Relaxed crystal structures

Zr2S (Pnnm), relaxed in r2SCAN+rVV10:
{"group": "Pnnm", "cell": {"a": 12.329, "b": 15.294, "c": 3.534}, "sites": [["Zr", "4g", 0.0334, 0.1096, 0], ["Zr", "4g", 0.0862, 0.5817, 0], ["Zr", "4g", 0.2984, 0.7045, 0], ["Zr", "4g", 0.3438, 0.4751, 0], ["Zr", "4g", 0.3745, 0.9193, 0], ["Zr", "4g", 0.4244, 0.2509, 0], ["S", "4g", 0.0771, 0.2909, 0], ["S", "4g", 0.1809, 0.8483, 0], ["S", "4g", 0.2533, 0.0794, 0]]}

ZrSiS (P4/nmm), relaxed in r2SCAN+rVV10:
{"group": "P4/nmm", "origin": 2, "cell": {"a": 3.543, "c": 8.112}, "sites": [["Zr", "2c", 0.25, 0.25, 0.2691], ["Si", "2a", 0.75, 0.25, 0], ["S", "2c", 0.25, 0.25, 0.622]]}

ZrSiTe (P4/nmm), relaxed in r2SCAN+rVV10:
{"group": "P4/nmm", "origin": 2, "cell": {"a": 3.683, "c": 9.877}, "sites": [["Zr", "2c", 0.25, 0.25, 0.2156], ["Si", "2a", 0.75, 0.25, 0], ["Te", "2c", 0.25, 0.25, 0.6485]]}

NaZr3AsS4 (P3m1), relaxed in r2SCAN+rVV10:
{"group": "P3m1", "cell": {"a": 3.72, "c": 15.69}, "sites": [["Zr", "1a", 0, 0, 0], ["S", "1b", "1/3", "2/3", 0.0987], ["Na", "1c", "2/3", "1/3", 0.2153], ["S", "1a", 0, 0, 0.3306], ["Zr", "1b", "1/3", "2/3", 0.4286], ["As", "1c", "2/3", "1/3", 0.5295], ["Zr", "1a", 0, 0, 0.6332], ["S", "1b", "1/3", "2/3", 0.723], ["S", "1c", "2/3", "1/3", 0.9109]]}

BaZr2S3 (P-3m1), relaxed in r2SCAN+rVV10:
{"group": "P-3m1", "cell": {"a": 3.852, "c": 9.93}, "sites": [["Ba", "1a", 0, 0, 0], ["S", "2d", "1/3", "2/3", 0.2156], ["Zr", "2d", "2/3", "1/3", 0.3671], ["S", "1b", 0, 0, 0.5]]}

Zr2S (P-3m1), relaxed in r2SCAN+rVV10:
{"group": "P-3m1", "cell": {"a": 3.518, "c": 5.643}, "sites": [["S", "1a", 0, 0, 0], ["Zr", "2d", "1/3", "2/3", 0.2816]]}

ZrSiTe (P4/nmm), relaxed in PBEsol:
{"group": "P4/nmm", "origin": 2, "cell": {"a": 3.696, "c": 9.13}, "sites": [["Zr", "2c", 0.25, 0.25, 0.2308], ["Si", "2a", 0.75, 0.25, 0], ["Te", "2c", 0.25, 0.25, 0.6333]]}

ZrSiSe (P4/nmm), relaxed in r2SCAN+rVV10:
{"group": "P4/nmm", "origin": 2, "cell": {"a": 3.603, "c": 8.576}, "sites": [["Zr", "2c", 0.25, 0.25, 0.2512], ["Si", "2a", 0.75, 0.25, 0], ["Se", "2c", 0.25, 0.25, 0.6276]]}

KZr3AsS4 (P2/m), relaxed in r2SCAN+rVV10:
{"group": "P2/m", "cell": {"a": 6.404, "b": 3.739, "c": 18.417, "beta": 89.81}, "sites": [["Zr", "1a", 0, 0, 0], ["Zr", "1e", 0.5, 0.5, 0], ["S", "2m", 0.3333, 0, 0.0794], ["S", "2n", 0.8336, 0.5, 0.0805], ["K", "2m", -0.0051, 0, 0.2102], ["S", "2m", 0.3331, 0, 0.3333], ["S", "2n", 0.831, 0.5, 0.3333], ["Zr", "2m", 0.6637, 0, 0.4135], ["Zr", "2n", 0.1679, 0.5, 0.4132], ["As", "1c", 0, 0, 0.5], ["As", "1h", 0.5, 0.5, 0.5]]}

KZr3AsS4 (Pmma), relaxed in r2SCAN+rVV10:
{"group": "Pmma", "cell": {"a": 36.988, "b": 3.742, "c": 6.421}, "sites": [["Zr", "2a", 0, 0, 0], ["Zr", "2d", 0, 0.5, 0.5], ["S", "4i", 0.0395, 0, 0.3338], ["S", "4j", 0.04, 0.5, 0.8341], ["K", "4i", 0.1045, 0, 0.9957], ["S", "4i", 0.166, 0, 0.3335], ["S", "4j", 0.1659, 0.5, 0.8323], ["Zr", "4i", 0.2053, 0, 0.6648], ["Zr", "4j", 0.2055, 0.5, 0.1693], ["As", "2e", 0.25, 0, 0.0001], ["As", "2f", 0.25, 0.5, 0.503]]}
